Relaxed point defects in Mg4Se3S (R3m)

Each is one defect in a periodic cell, named by the atoms that it adds and removes. Nearby atoms may have rearranged, and its site needn't be the most stable one. Unless it was free, the lattice is the bulk crystal's, which may come from another functional.

As in place of one Se atom (AsMg28S7Se20, charge +1, atomic moments summing to 1 μB), relaxed in r2SCAN+rVV10:
56
Lattice="-10.3502 -3.5854 0 -8.2802 7.1708 0 -2.07 -1.1951 -13.5403" pbc="T T T"
Mg -14.489 -1.208 -13.527
Mg -6.242 -1.191 -13.46
Mg -16.554 2.385 -13.536
Mg -12.426 2.365 -13.465
Mg -8.278 2.391 -13.528
Mg -10.346 5.977 -13.504
S -10.337 -3.576 -12.841
S -16.55 -0.003 -12.82
S -12.426 -0.02 -12.788
S -8.303 0.014 -12.78
S -4.148 -0.009 -12.805
S -14.493 3.579 -12.781
S -10.353 3.583 -12.811
Mg -10.311 -3.558 -10.415
Mg -16.528 -0.001 -10.39
Mg -12.421 0.006 -10.362
Mg -4.164 0.015 -10.376
Mg -10.345 3.568 -10.383
Mg -8.289 0.015 -10.348
Mg -14.497 3.574 -10.349
Se -8.269 4.798 -9.561
Se -12.408 -2.406 -9.533
Se -8.265 -2.376 -9.453
Se -10.359 1.2 -9.45
Se -6.215 1.214 -9.456
Se -12.402 4.792 -9.484
Se -14.48 1.193 -9.434
Mg -8.166 4.787 -7.061
Mg -12.371 -2.292 -7.033
Mg -12.575 4.707 -6.981
Mg -8.238 -2.371 -6.903
Mg -14.464 1.182 -6.881
Mg -10.345 1.194 -6.907
Mg -6.222 1.265 -6.907
Se -14.441 -1.237 -5.993
Se -10.328 -1.213 -6
Se -6.183 -1.124 -5.985
Se -16.55 2.403 -6.006
Se -12.39 2.405 -5.969
Se -8.321 2.469 -6.007
As -10.301 5.994 -5.765
Mg -10.364 -1.2 -3.423
Mg -6.233 -1.199 -3.404
Mg -16.573 2.374 -3.426
Mg -12.435 2.378 -3.389
Mg -8.279 2.4 -3.422
Mg -4.135 2.381 -3.41
Mg -10.422 5.935 -3.131
Se -12.423 -0.013 -2.55
Se -8.299 0.008 -2.57
Se -14.505 3.582 -2.563
Se -6.207 3.58 -2.559
Se -10.352 -3.589 -2.544
Se -4.21 0.021 -2.476
Se -10.359 3.517 -2.478
Mg -8.284 0.011 0

As in place of one Se atom (AsMg28S7Se20, charge +3), relaxed in r2SCAN+rVV10:
56
Lattice="-10.3502 -3.5854 0 -8.2802 7.1708 0 -2.07 -1.1951 -13.5403" pbc="T T T"
Mg -14.4 -1.167 -13.475
Mg -10.263 -1.168 -13.464
Mg -20.673 2.394 -13.513
Mg -8.263 2.444 -13.498
Mg -6.166 -1.128 -13.41
Mg -12.38 2.39 -13.42
Mg -16.553 2.369 -12.973
S -10.332 -3.57 -12.785
S -16.508 -0.032 -12.766
S -12.342 0.004 -12.774
S -4.078 0.04 -12.768
S -8.24 0.067 -12.766
S -14.482 3.603 -12.8
S -10.33 3.612 -12.798
Mg -10.396 3.585 -10.39
Mg -10.439 -3.613 -10.336
Mg -16.598 -0.119 -10.317
Mg -12.453 -0.049 -10.345
Mg -8.371 0.014 -10.337
Mg -4.15 0.002 -10.341
Mg -14.535 3.576 -10.327
Se -8.351 -2.393 -9.5
Se -14.537 1.156 -9.505
Se -8.322 4.719 -9.531
Se -12.468 4.768 -9.489
Se -12.463 -2.41 -9.4
Se -6.265 1.091 -9.362
Se -10.443 1.222 -9.415
Mg -8.677 -2.599 -7.015
Mg -14.817 0.968 -7.013
Mg -10.315 0.954 -6.951
Mg -8.607 4.577 -7.02
Mg -12.525 4.778 -7.005
Mg -12.595 -2.528 -6.878
Mg -6.389 1.314 -6.88
Se -16.89 2.179 -6.246
Se -10.567 -1.29 -5.922
Se -8.482 2.271 -5.859
Se -4.284 2.257 -5.913
Se -12.896 2.425 -5.87
Se -10.534 5.851 -5.938
Se -6.474 -1.608 -5.843
As -14.245 3.734 -4.241
Mg -16.644 2.353 -3.76
Mg -11.794 2.465 -3.496
Mg -10.207 -1.092 -3.381
Mg -5.854 -0.698 -3.448
Mg -3.938 2.563 -3.382
Mg -10.128 6.104 -3.412
Mg -8.045 2.452 -3.296
Se -10.112 -3.469 -2.549
Se -8.056 0.012 -2.513
Se -12.248 0.222 -2.522
Se -5.997 3.752 -2.535
Se -3.824 0.196 -2.434
Se -10.041 3.763 -2.431

As in place of one Se atom (AsMg28S7Se20, charge +2, atomic moments summing to 0.5 μB), relaxed in r2SCAN+rVV10:
56
Lattice="-10.3502 -3.5854 0 -8.2802 7.1708 0 -2.07 -1.1951 -13.5403" pbc="T T T"
Mg -14.412 -1.23 -13.454
Mg -10.286 -1.179 -13.502
Mg -6.193 -1.151 -13.476
Mg -8.265 2.417 -13.512
Mg -10.331 5.945 -13.524
Mg -12.37 2.375 -13.425
Mg -16.541 2.382 -13.006
S -10.339 -3.582 -12.809
S -16.507 -0.02 -12.801
S -12.363 -0.014 -12.769
S -8.258 0.044 -12.783
S -4.099 -0.024 -12.764
S -14.466 3.599 -12.793
S -10.324 3.586 -12.776
Mg -10.428 -3.573 -10.35
Mg -10.382 3.592 -10.359
Mg -16.571 -0.056 -10.34
Mg -12.444 -0.022 -10.331
Mg -8.34 0.04 -10.345
Mg -4.169 -0.018 -10.327
Mg -14.511 3.627 -10.319
Se -8.345 -2.365 -9.523
Se -14.515 1.21 -9.502
Se -8.303 4.766 -9.55
Se -12.47 -2.394 -9.431
Se -10.422 1.229 -9.395
Se -6.248 1.173 -9.436
Se -12.438 4.766 -9.423
Mg -8.494 -2.39 -6.983
Mg -14.776 1.116 -6.984
Mg -8.537 4.734 -7.024
Mg -12.562 -2.424 -6.892
Mg -10.281 1.081 -6.898
Mg -6.353 1.268 -6.898
Mg -12.589 4.914 -6.907
Se -16.835 2.36 -6.246
Se -6.427 -1.159 -6.071
Se -14.603 -1.202 -5.984
Se -10.519 -1.205 -5.95
Se -10.498 5.954 -5.966
Se -8.42 2.426 -5.923
Se -12.932 2.56 -5.727
As -14.214 3.429 -3.797
Mg -16.628 2.248 -3.74
Mg -5.968 -0.978 -3.574
Mg -10.204 -1.231 -3.405
Mg -8.087 2.35 -3.363
Mg -4.011 2.43 -3.435
Mg -10.206 6.013 -3.422
Mg -11.879 2.275 -3.288
Se -10.162 -3.604 -2.555
Se -8.099 -0.073 -2.537
Se -12.274 -0.031 -2.485
Se -3.967 0.049 -2.503
Se -6.053 3.622 -2.539
Se -10.066 3.66 -2.435

As in place of one Se atom (AsMg64S16Se47, charge -1), relaxed in r2SCAN+rVV10:
128
Lattice="-16.5603 0 0 -8.2802 -14.3417 0 -8.2802 4.7806 13.5403" pbc="T T T"
Mg -18.625 -10.756 0.028
Mg -22.769 -10.748 0.033
Mg -14.482 -10.75 0.03
Mg -10.337 -10.744 0.033
Mg -20.692 -7.169 0.026
Mg -16.557 -7.164 0.03
Mg -12.414 -7.164 0.029
Mg -18.634 -3.578 0.034
Mg -14.479 -3.58 0.033
Mg -16.556 0.005 0.031
Mg -12.413 -0.006 0.033
Mg -8.274 0.006 0.026
Mg -4.136 0.001 0.033
Mg -8.271 -7.143 0.053
Mg -10.323 -3.592 0.052
Mg -6.222 -3.591 0.052
S -10.367 -5.985 0.733
S -6.175 -5.985 0.733
S -8.273 -2.356 0.733
S -22.764 -13.145 0.757
S -18.628 -13.14 0.751
S -14.482 -13.134 0.752
S -10.343 -13.139 0.757
S -20.69 -9.564 0.751
S -16.555 -9.557 0.755
S -12.415 -9.56 0.752
S -8.271 -9.551 0.761
S -18.62 -5.97 0.753
S -14.492 -5.972 0.753
S -16.556 -2.386 0.757
S -12.411 -2.392 0.761
S -4.139 -2.384 0.762
Mg -22.762 -13.145 3.205
Mg -18.626 -13.142 3.198
Mg -14.482 -13.131 3.199
Mg -10.34 -13.136 3.205
Mg -20.686 -9.562 3.198
Mg -16.554 -9.555 3.2
Mg -12.411 -9.556 3.199
Mg -8.267 -9.528 3.215
Mg -18.62 -5.966 3.2
Mg -14.49 -5.973 3.2
Mg -10.28 -5.935 3.215
Mg -6.256 -5.935 3.214
Mg -8.272 -2.451 3.215
Mg -16.557 -2.383 3.205
Mg -12.393 -2.405 3.215
Mg -4.159 -2.39 3.216
Se -24.829 -11.942 4.09
Se -20.694 -11.949 4.093
Se -16.557 -11.939 4.093
Se -12.411 -11.944 4.094
Se -22.732 -8.378 4.083
Se -18.617 -8.361 4.094
Se -14.489 -8.367 4.093
Se -10.363 -8.378 4.084
Se -20.664 -4.781 4.086
Se -16.554 -4.773 4.094
Se -12.441 -4.795 4.085
As -8.268 -4.775 4.082
Se -18.627 -1.187 4.091
Se -14.482 -1.194 4.091
Se -10.35 -1.165 4.083
Se -6.203 -1.153 4.086
Mg -22.783 -8.346 6.641
Mg -10.331 -8.35 6.642
Mg -20.721 -4.768 6.644
Mg -12.399 -4.775 6.643
Mg -8.278 -4.778 6.571
Mg -10.345 -1.218 6.641
Mg -6.215 -1.215 6.644
Mg -20.703 -11.952 6.658
Mg -16.56 -11.956 6.659
Mg -12.414 -11.952 6.659
Mg -24.837 -11.946 6.657
Mg -18.634 -8.36 6.659
Mg -14.484 -8.363 6.659
Mg -16.56 -4.773 6.659
Mg -18.63 -1.192 6.658
Mg -14.487 -1.195 6.657
Se -26.908 -10.752 7.546
Se -18.63 -10.754 7.548
Se -14.489 -10.757 7.548
Se -22.767 -10.749 7.545
Se -20.699 -7.165 7.546
Se -16.558 -7.168 7.549
Se -12.417 -7.171 7.546
Se -18.632 -3.583 7.548
Se -14.485 -3.586 7.546
Se -20.703 0 7.547
Se -16.557 0.003 7.548
Se -12.415 -0.001 7.545
Se -8.281 -0.001 7.546
Se -24.838 -7.171 7.57
Se -22.769 -3.582 7.576
Se -10.352 -3.585 7.571
Mg -26.901 -10.757 10.111
Mg -22.769 -10.755 10.111
Mg -18.629 -10.753 10.114
Mg -14.484 -10.755 10.114
Mg -24.836 -7.17 10.11
Mg -20.698 -7.163 10.109
Mg -16.556 -7.164 10.115
Mg -12.413 -7.168 10.109
Mg -22.765 -3.579 10.115
Mg -18.624 -3.574 10.114
Mg -14.487 -3.577 10.112
Mg -10.349 -3.583 10.111
Mg -20.69 0.003 10.113
Mg -16.554 0.005 10.119
Mg -12.421 0.002 10.111
Mg -8.278 0 10.109
Se -28.975 -9.56 11.003
Se -24.835 -9.558 11
Se -20.697 -9.555 11.003
Se -16.556 -9.558 11.002
Se -26.907 -5.975 11.008
Se -22.765 -5.973 11.009
Se -18.625 -5.969 11.004
Se -14.484 -5.972 11.003
Se -24.839 -2.386 11.01
Se -20.696 -2.386 11.004
Se -16.554 -2.386 11.008
Se -12.415 -2.388 11.001
Se -22.767 1.196 11.003
Se -18.625 1.199 11.008
Se -14.484 1.2 11.007
Se -10.347 1.199 11.003

As in place of one Se atom (AsMg64S16Se47, atomic moments summing to 0.5 μB), relaxed in r2SCAN+rVV10:
128
Lattice="-16.5603 0 0 -8.2802 -14.3417 0 -8.2802 4.7806 13.5403" pbc="T T T"
Mg -14.49 -10.762 0.043
Mg -22.778 -10.743 0.024
Mg -10.349 -10.748 0.026
Mg -20.698 -7.17 0.028
Mg -16.561 -7.181 0.03
Mg -12.434 -7.178 0.023
Mg -8.288 -7.149 0.037
Mg -18.621 -3.589 0.021
Mg -14.492 -3.587 0.022
Mg -10.362 -3.596 0.005
Mg -16.56 0.005 0.024
Mg -12.424 0.003 0.021
Mg -8.28 -0.001 0.027
Mg -4.136 0.003 0.022
Mg -18.641 -10.761 0.055
S -22.772 -13.135 0.746
S -10.38 -5.979 0.737
S -6.2 -5.954 0.732
S -12.421 -2.39 0.745
S -8.269 -2.406 0.692
S -4.13 -2.388 0.744
S -18.63 -13.158 0.768
S -14.489 -13.155 0.76
S -10.349 -13.139 0.751
S -20.711 -9.555 0.77
S -16.562 -9.571 0.766
S -12.422 -9.564 0.759
S -8.285 -9.542 0.753
S -18.626 -5.98 0.754
S -14.498 -5.98 0.751
S -16.558 -2.387 0.751
Mg -8.197 -2.453 3.108
Mg -18.623 -13.191 3.212
Mg -14.488 -13.168 3.202
Mg -22.774 -13.124 3.191
Mg -10.337 -13.12 3.194
Mg -16.571 -9.583 3.208
Mg -12.435 -9.567 3.202
Mg -20.73 -9.532 3.213
Mg -8.291 -9.509 3.194
Mg -18.611 -5.984 3.195
Mg -14.525 -5.986 3.192
Mg -10.441 -5.956 3.183
Mg -6.156 -5.838 3.166
Mg -16.545 -2.379 3.194
Mg -12.421 -2.395 3.189
Mg -4.099 -2.37 3.187
Se -16.559 -11.977 4.096
Se -12.425 -11.958 4.089
Se -24.834 -11.905 4.08
Se -20.69 -11.945 4.081
Se -18.635 -8.371 4.095
Se -14.506 -8.375 4.091
Se -10.38 -8.359 4.089
Se -22.798 -8.26 4.081
Se -16.567 -4.768 4.094
Se -12.493 -4.774 4.1
Se -20.64 -4.743 4.106
Se -10.287 -1.283 4.072
Se -18.604 -1.166 4.086
Se -14.476 -1.174 4.082
Se -6.191 -1.226 4.087
As -8.363 -4.872 4.207
Mg -20.695 -11.953 6.65
Mg -24.841 -11.94 6.647
Mg -14.487 -1.192 6.649
Mg -16.557 -11.955 6.663
Mg -12.421 -11.952 6.654
Mg -18.628 -8.364 6.661
Mg -14.489 -8.362 6.656
Mg -10.352 -8.354 6.654
Mg -22.775 -8.344 6.655
Mg -20.697 -4.773 6.67
Mg -16.557 -4.775 6.659
Mg -12.417 -4.777 6.662
Mg -18.628 -1.192 6.652
Mg -10.326 -1.226 6.65
Mg -6.211 -1.215 6.659
Mg -24.829 -4.823 6.77
Se -26.914 -10.751 7.533
Se -18.627 -10.756 7.545
Se -14.488 -10.753 7.541
Se -22.764 -10.745 7.52
Se -20.698 -7.167 7.546
Se -16.558 -7.167 7.544
Se -12.422 -7.167 7.546
Se -14.49 -3.579 7.549
Se -20.704 -0.003 7.531
Se -16.558 0.009 7.53
Se -12.398 -0.011 7.515
Se -8.273 -0.007 7.543
Se -24.845 -7.22 7.617
Se -22.752 -3.586 7.587
Se -18.623 -3.579 7.55
Se -10.356 -3.594 7.585
Mg -26.912 -10.754 10.1
Mg -18.628 -10.757 10.112
Mg -14.49 -10.756 10.108
Mg -22.765 -10.746 10.088
Mg -20.7 -7.166 10.113
Mg -16.56 -7.166 10.111
Mg -12.421 -7.165 10.112
Mg -22.758 -3.588 10.139
Mg -18.624 -3.579 10.115
Mg -14.496 -3.576 10.115
Mg -10.358 -3.59 10.143
Mg -20.704 -0.003 10.098
Mg -16.561 0.004 10.097
Mg -12.406 -0.005 10.085
Mg -8.276 -0.01 10.111
Mg -24.844 -7.185 10.168
Se -28.98 -9.557 10.993
Se -24.839 -9.582 11.01
Se -20.699 -9.557 10.996
Se -16.558 -9.557 10.997
Se -26.918 -5.981 11.03
Se -22.767 -5.98 11.021
Se -18.63 -5.97 11
Se -14.491 -5.969 10.998
Se -24.837 -2.399 11.009
Se -20.693 -2.387 11.004
Se -16.561 -2.378 11.009
Se -12.426 -2.384 11.007
Se -22.769 1.193 10.994
Se -18.635 1.195 10.979
Se -14.478 1.199 10.955
Se -10.344 1.191 10.994
Mg -14.466 1.2 13.514

Cu in place of one Mg atom (CuMg27S7Se21, charge -1), relaxed in r2SCAN+rVV10:
56
Lattice="-10.3502 -3.5854 0 -8.2802 7.1708 0 -2.07 -1.1951 -13.5403" pbc="T T T"
Mg -14.492 -1.195 -13.5
Mg -10.35 -1.198 -13.494
Mg -6.209 -1.239 -13.469
Mg -16.523 2.412 -13.467
Mg -12.46 2.408 -13.467
Mg -8.281 2.388 -13.49
Mg -10.352 5.972 -13.498
S -10.352 -3.588 -12.783
S -16.561 0 -12.785
S -12.42 -0.003 -12.784
S -8.279 -0.002 -12.784
S -4.139 0.001 -12.786
S -14.49 3.586 -12.76
S -10.352 3.582 -12.785
Cu -14.484 3.59 -10.469
Mg -10.297 -3.563 -10.321
Mg -8.263 -0.058 -10.324
Mg -4.143 -0.056 -10.324
Mg -16.524 0.041 -10.324
Mg -12.472 0.032 -10.322
Mg -10.41 3.597 -10.324
Se -12.416 -2.39 -9.464
Se -8.185 -2.443 -9.501
Se -10.34 1.18 -9.462
Se -6.202 1.211 -9.462
Se -14.495 1.306 -9.504
Se -12.51 4.732 -9.5
Se -8.299 4.777 -9.458
Mg -8.258 -2.403 -6.969
Mg -14.49 1.214 -6.971
Mg -12.437 4.768 -6.968
Mg -12.419 -2.395 -6.905
Mg -10.355 1.188 -6.904
Mg -6.202 1.189 -6.903
Mg -8.281 4.785 -6.9
Se -14.485 -1.178 -6.012
Se -10.332 -1.209 -6.012
Se -6.206 -1.198 -5.995
Se -16.557 2.391 -5.999
Se -12.42 2.389 -5.999
Se -8.278 2.388 -5.998
Se -10.367 5.967 -6.005
Mg -10.346 -1.202 -3.444
Mg -6.203 -1.202 -3.43
Mg -16.556 2.39 -3.436
Mg -12.423 2.395 -3.434
Mg -8.284 2.389 -3.429
Mg -4.14 2.389 -3.442
Mg -10.363 5.967 -3.435
Se -10.354 -3.591 -2.54
Se -12.415 -0.002 -2.543
Se -8.279 -0.003 -2.536
Se -4.14 0.007 -2.529
Se -14.492 3.583 -2.524
Se -10.349 3.582 -2.526
Se -6.209 3.584 -2.534

Cu in place of one Mg atom (CuMg27S7Se21, charge +1, atomic moments summing to 1.4 μB), relaxed in r2SCAN+rVV10:
56
Lattice="-10.3502 -3.5854 0 -8.2802 7.1708 0 -2.07 -1.1951 -13.5403" pbc="T T T"
Mg -14.487 -1.191 -13.524
Mg -10.347 -1.194 -13.53
Mg -6.215 -1.185 -13.498
Mg -16.548 2.393 -13.476
Mg -12.414 2.393 -13.514
Mg -8.277 2.398 -13.509
S -10.349 -3.583 -12.808
S -16.549 -0.001 -12.781
S -12.416 0.003 -12.807
S -8.287 0.009 -12.791
S -4.135 0 -12.802
S -14.466 3.601 -12.759
S -10.353 3.603 -12.802
Mg -10.318 -3.573 -10.368
Mg -12.414 0.011 -10.37
Mg -8.282 0.025 -10.354
Mg -4.112 0.028 -10.372
Mg -10.316 3.602 -10.373
Mg -16.534 0.002 -10.346
Mg -14.472 3.6 -10.318
Se -12.392 -2.384 -9.477
Se -10.36 1.224 -9.462
Se -6.187 1.188 -9.456
Se -8.258 4.792 -9.466
Se -8.254 -2.361 -9.445
Se -14.468 1.212 -9.437
Se -12.366 4.816 -9.344
Cu -12.461 4.744 -6.974
Mg -12.439 -2.403 -6.935
Mg -8.269 -2.396 -6.894
Mg -14.551 1.249 -6.887
Mg -10.372 1.232 -6.914
Mg -6.132 1.175 -6.91
Mg -8.313 4.702 -6.922
Se -10.509 5.87 -6.06
Se -6.065 -1.288 -5.98
Se -14.453 -1.159 -5.985
Se -10.369 -1.186 -6.019
Se -8.25 2.314 -6.001
Se -16.647 2.393 -5.981
Se -12.454 2.542 -5.984
Mg -10.367 -1.205 -3.442
Mg -6.196 -1.233 -3.371
Mg -16.592 2.373 -3.405
Mg -12.441 2.406 -3.377
Mg -8.272 2.364 -3.425
Mg -4.147 2.391 -3.408
Mg -10.419 5.931 -3.425
Se -10.404 -3.602 -2.591
Se -12.423 0.004 -2.558
Se -8.284 -0.03 -2.568
Se -4.152 0.002 -2.527
Se -14.52 3.561 -2.504
Se -10.343 3.561 -2.545
Se -6.219 3.574 -2.535
Mg -10.354 -3.58 -0.006

Cu in place of one Mg atom (CuMg27S7Se21, charge -3), relaxed in r2SCAN+rVV10:
56
Lattice="-10.3502 -3.5854 0 -8.2802 7.1708 0 -2.07 -1.1951 -13.5403" pbc="T T T"
Mg -14.461 -1.171 -13.516
Mg -16.53 2.326 -13.531
Mg -20.642 2.406 -13.532
Mg -12.389 2.35 -13.535
Mg -8.324 2.393 -13.515
Mg -6.187 -1.207 -13.015
S -8.421 0.052 -12.91
S -3.974 0.077 -12.895
S -14.467 3.41 -12.886
S -10.294 -3.609 -12.783
S -16.576 -0.044 -12.78
S -12.407 -0.009 -12.791
S -10.358 3.609 -12.784
Mg -7.814 -0.271 -10.515
Mg -4.552 -0.291 -10.482
Mg -14.427 4.093 -10.473
Mg -10.496 -3.57 -10.303
Mg -12.399 0.005 -10.309
Mg -16.468 0.121 -10.302
Mg -10.346 3.473 -10.289
Se -12.631 -2.427 -9.53
Se -10.169 1.031 -9.546
Se -14.41 1.406 -9.536
Se -8.286 4.775 -9.467
Se -8.428 -2.492 -9.34
Se -6.191 1.379 -9.338
Se -12.253 4.702 -9.236
Mg -12.462 -2.452 -6.969
Mg -14.436 1.242 -6.976
Mg -10.364 1.196 -6.989
Mg -8.36 4.794 -6.895
Mg -8.239 -2.375 -6.828
Mg -6.173 1.171 -6.828
Cu -12.365 4.756 -6.798
Se -14.458 -1.154 -5.963
Se -10.382 -1.204 -6.024
Se -6.116 -1.233 -5.99
Se -16.561 2.351 -6.03
Se -12.388 2.429 -6.047
Se -8.291 2.378 -6
Se -10.405 5.974 -5.963
Mg -10.371 -1.211 -3.472
Mg -16.54 2.366 -3.495
Mg -12.402 2.395 -3.524
Mg -8.277 2.367 -3.452
Mg -6.13 -1.186 -3.443
Mg -4.114 2.326 -3.392
Mg -10.393 6.005 -3.426
Se -10.316 -3.607 -2.572
Se -12.412 0.025 -2.552
Se -8.282 -0.039 -2.584
Se -14.485 3.561 -2.573
Se -10.326 3.578 -2.569
Se -6.201 3.58 -2.562
Se -4.128 -0.005 -2.36
Mg -8.315 -0.029 -0.002

Cu in place of one Mg atom (CuMg27S7Se21, charge -2, atomic moments summing to 0.2 μB), relaxed in r2SCAN+rVV10:
56
Lattice="-10.3502 -3.5854 0 -8.2802 7.1708 0 -2.07 -1.1951 -13.5403" pbc="T T T"
Mg -14.468 -1.18 -13.528
Mg -16.537 2.347 -13.532
Mg -20.661 2.399 -13.536
Mg -12.397 2.363 -13.538
Mg -8.31 2.398 -13.525
Mg -6.194 -1.203 -13.217
S -8.367 0.035 -12.864
S -10.311 -3.602 -12.785
S -16.567 -0.03 -12.784
S -12.408 -0.008 -12.789
S -4.033 0.047 -12.849
S -14.47 3.474 -12.842
S -10.355 3.601 -12.781
Mg -4.34 -0.181 -10.405
Mg -8.045 -0.137 -10.433
Mg -14.428 3.851 -10.398
Mg -10.426 -3.583 -10.317
Mg -12.405 -0.002 -10.322
Mg -16.504 0.064 -10.317
Mg -10.362 3.527 -10.301
Se -12.549 -2.426 -9.505
Se -10.227 1.088 -9.516
Se -14.44 1.327 -9.508
Se -8.28 4.772 -9.459
Se -8.353 -2.45 -9.39
Se -6.189 1.291 -9.391
Se -12.321 4.729 -9.285
Mg -12.439 -2.454 -6.927
Mg -14.44 1.234 -6.93
Mg -10.372 1.206 -6.94
Mg -8.346 4.79 -6.881
Mg -8.224 -2.376 -6.842
Mg -6.173 1.151 -6.845
Cu -12.379 4.769 -6.832
Se -14.461 -1.171 -5.983
Se -10.36 -1.203 -6.027
Se -6.112 -1.239 -6.002
Se -16.562 2.363 -6.021
Se -8.275 2.372 -6.01
Se -12.397 2.45 -6.05
Se -10.41 5.955 -5.987
Mg -10.357 -1.209 -3.467
Mg -6.144 -1.192 -3.459
Mg -16.545 2.378 -3.473
Mg -12.407 2.395 -3.521
Mg -8.276 2.373 -3.455
Mg -4.12 2.338 -3.411
Mg -10.387 5.99 -3.449
Se -10.335 -3.603 -2.568
Se -12.411 0.015 -2.56
Se -8.27 -0.029 -2.578
Se -14.48 3.57 -2.563
Se -10.334 3.578 -2.565
Se -6.2 3.579 -2.561
Se -4.129 -0.006 -2.39
Mg -8.302 -0.022 -0.005

Cu in place of one Mg atom (CuMg27S7Se21, atomic moments summing to 0.8 μB), relaxed in r2SCAN+rVV10:
56
Lattice="-10.3502 -3.5854 0 -8.2802 7.1708 0 -2.07 -1.1951 -13.5403" pbc="T T T"
Mg -14.494 -1.195 -13.524
Mg -10.351 -1.2 -13.537
Mg -6.221 -1.196 -13.532
Mg -2.083 -1.195 -13.536
Mg -16.558 2.395 -13.485
Mg -12.422 2.395 -13.498
Mg -8.292 2.399 -13.502
S -10.362 -3.587 -12.802
S -16.559 -0.001 -12.784
S -12.42 -0.004 -12.796
S -8.29 0.003 -12.796
S -4.15 -0.002 -12.804
S -14.485 3.598 -12.764
S -10.361 3.601 -12.767
Mg -10.361 -3.588 -10.358
Mg -4.146 -0.015 -10.357
Mg -16.551 0.001 -10.339
Mg -12.428 0.003 -10.347
Mg -8.303 0.017 -10.348
Mg -14.478 3.627 -10.307
Mg -10.383 3.631 -10.313
Se -12.428 -2.392 -9.468
Se -8.305 -2.374 -9.461
Se -10.372 1.224 -9.452
Se -6.212 1.191 -9.466
Se -8.271 4.782 -9.458
Se -14.487 1.217 -9.446
Se -12.431 4.82 -9.344
Mg -12.443 -2.456 -6.907
Mg -8.32 -2.375 -6.9
Mg -6.159 1.13 -6.908
Mg -14.503 1.255 -6.884
Mg -10.387 1.262 -6.89
Mg -8.275 4.736 -6.896
Cu -12.416 4.787 -6.889
Se -6.148 -1.316 -6.05
Se -14.474 -1.175 -6.011
Se -10.404 -1.165 -6.019
Se -8.243 2.332 -6.004
Se -16.596 2.405 -5.987
Se -12.449 2.548 -5.974
Se -10.399 5.867 -6.049
Mg -6.191 -1.231 -3.465
Mg -10.366 5.946 -3.474
Mg -10.36 -1.193 -3.448
Mg -16.574 2.391 -3.42
Mg -12.426 2.421 -3.397
Mg -8.273 2.376 -3.435
Mg -4.145 2.392 -3.438
Se -10.378 -3.585 -2.568
Se -12.424 0.013 -2.557
Se -8.265 -0.024 -2.573
Se -4.141 -0.006 -2.566
Se -14.506 3.581 -2.51
Se -10.333 3.579 -2.526
Se -6.213 3.586 -2.534

Na in place of one Mg atom (Mg27NaS7Se21, charge +1), relaxed in r2SCAN+rVV10:
56
Lattice="-10.3502 -3.5854 0 -8.2802 7.1708 0 -2.07 -1.1951 -13.5403" pbc="T T T"
Mg -12.345 -4.75 -13.499
Mg -14.436 -1.243 -13.476
Mg -6.233 -1.15 -13.465
Mg -10.348 -1.145 -13.51
Mg -12.375 2.406 -13.508
Mg -8.242 2.424 -13.514
S -10.277 -3.544 -12.831
S -16.481 -0.006 -12.813
S -8.279 0.046 -12.77
S -12.407 0.055 -12.806
S -10.324 3.624 -12.757
S -4.105 -0.061 -12.746
S -14.445 3.614 -12.748
Mg -10.248 -3.481 -10.402
Mg -16.323 -0.036 -10.393
Mg -12.261 0.2 -10.404
Mg -14.736 3.452 -10.378
Mg -8.196 0.091 -10.346
Mg -3.989 0.127 -10.331
Mg -10.059 3.65 -10.336
Se -12.285 -2.186 -9.639
Se -18.325 1.278 -9.623
Se -8.211 -2.281 -9.405
Se -14.337 1.234 -9.365
Se -6.098 1.204 -9.436
Se -10.218 1.304 -9.405
Se -11.817 5.083 -9.024
Mg -12.595 -2.31 -7.139
Mg -8.266 4.715 -7.118
Se -10.638 5.833 -7.032
Mg -6.385 1.198 -6.873
Mg -8.411 -2.454 -6.836
Mg -10.388 1.048 -6.838
Mg -14.551 1.06 -6.78
Na -12.967 4.475 -6.492
Se -10.541 -1.391 -6.013
Se -4.262 2.242 -5.981
Se -16.65 2.311 -6.014
Se -8.427 2.46 -6.015
Se -6.619 -1.047 -5.848
Se -12.455 1.995 -5.825
Mg -10.408 -1.204 -3.463
Mg -8.296 2.395 -3.462
Mg -6.37 -1.191 -3.367
Mg -16.567 2.339 -3.449
Mg -4.172 2.371 -3.428
Mg -12.468 2.261 -3.344
Mg -10.413 5.978 -2.939
Se -14.513 3.566 -2.556
Se -10.337 -3.598 -2.545
Se -12.457 -0.114 -2.459
Se -8.402 0.042 -2.504
Se -4.254 -0.01 -2.499
Se -10.392 3.549 -2.535
Se -6.236 3.565 -2.533
Mg -14.453 3.573 -0.009
